Relaxed point defects in AlP (F-43m)

Each is one defect in a periodic cell, named by the atoms that it adds and removes. Nearby atoms may have rearranged, and its site needn't be the most stable one. Unless it was free, the lattice is the bulk crystal's, which may come from another functional.

One interstitial P atom (Al27P28, atomic moments summing to 0.4 μB), loosely relaxed in r2SCAN:
55
Lattice="-8.2192 0 8.2192 0 8.2192 8.2192 -8.2192 8.2192 0" pbc="T T T"
P -7.612 9.273 2.116
Al -2.752 5.492 2.741
Al -5.466 8.177 2.747
Al -0.17 2.991 2.951
P -4.12 4.121 4.096
P -6.855 6.817 4.117
P -9.653 9.596 4.156
Al -8.212 2.73 5.496
Al -2.753 2.753 5.463
Al -10.956 5.476 5.481
Al -5.475 5.492 5.463
Al -0.015 5.479 5.485
Al -8.224 8.224 5.464
P -6.866 4.168 6.825
P -9.592 6.862 6.843
P -4.11 6.859 6.84
P -12.28 9.597 6.783
P -6.852 9.597 6.83
P -9.601 12.323 6.834
Al -5.263 2.996 8.049
Al -10.941 2.73 8.224
Al -8.215 5.521 8.222
Al -2.734 5.48 8.201
Al -10.971 8.224 8.211
Al -5.474 8.236 8.207
Al -8.23 10.953 8.206
Al -5.487 13.674 8.211
Al -8.207 16.366 8.233
P -14.312 9.276 8.824
P -9.611 4.168 9.57
P -12.316 6.816 9.581
P -6.848 6.882 9.588
P -9.606 9.597 9.584
P -4.097 9.592 9.585
P -6.854 12.306 9.583
P -12.285 12.402 9.627
P -9.62 15.013 9.571
Al -8.228 13.674 10.948
Al -10.945 16.43 10.947
Al -5.475 5.532 10.962
Al -8.229 8.236 10.962
Al -5.479 10.948 10.958
Al -10.956 10.961 10.964
P -9.594 6.858 12.326
P -12.342 9.59 12.312
P -6.851 9.592 12.34
P -9.583 12.319 12.343
P -12.318 15.084 12.34
P -15.029 12.399 12.368
Al -10.951 8.228 13.704
Al -13.691 10.96 13.698
Al -13.71 16.43 13.714
P -15.086 15.014 15.042
P -9.556 9.574 15.1
P -12.314 12.319 15.072
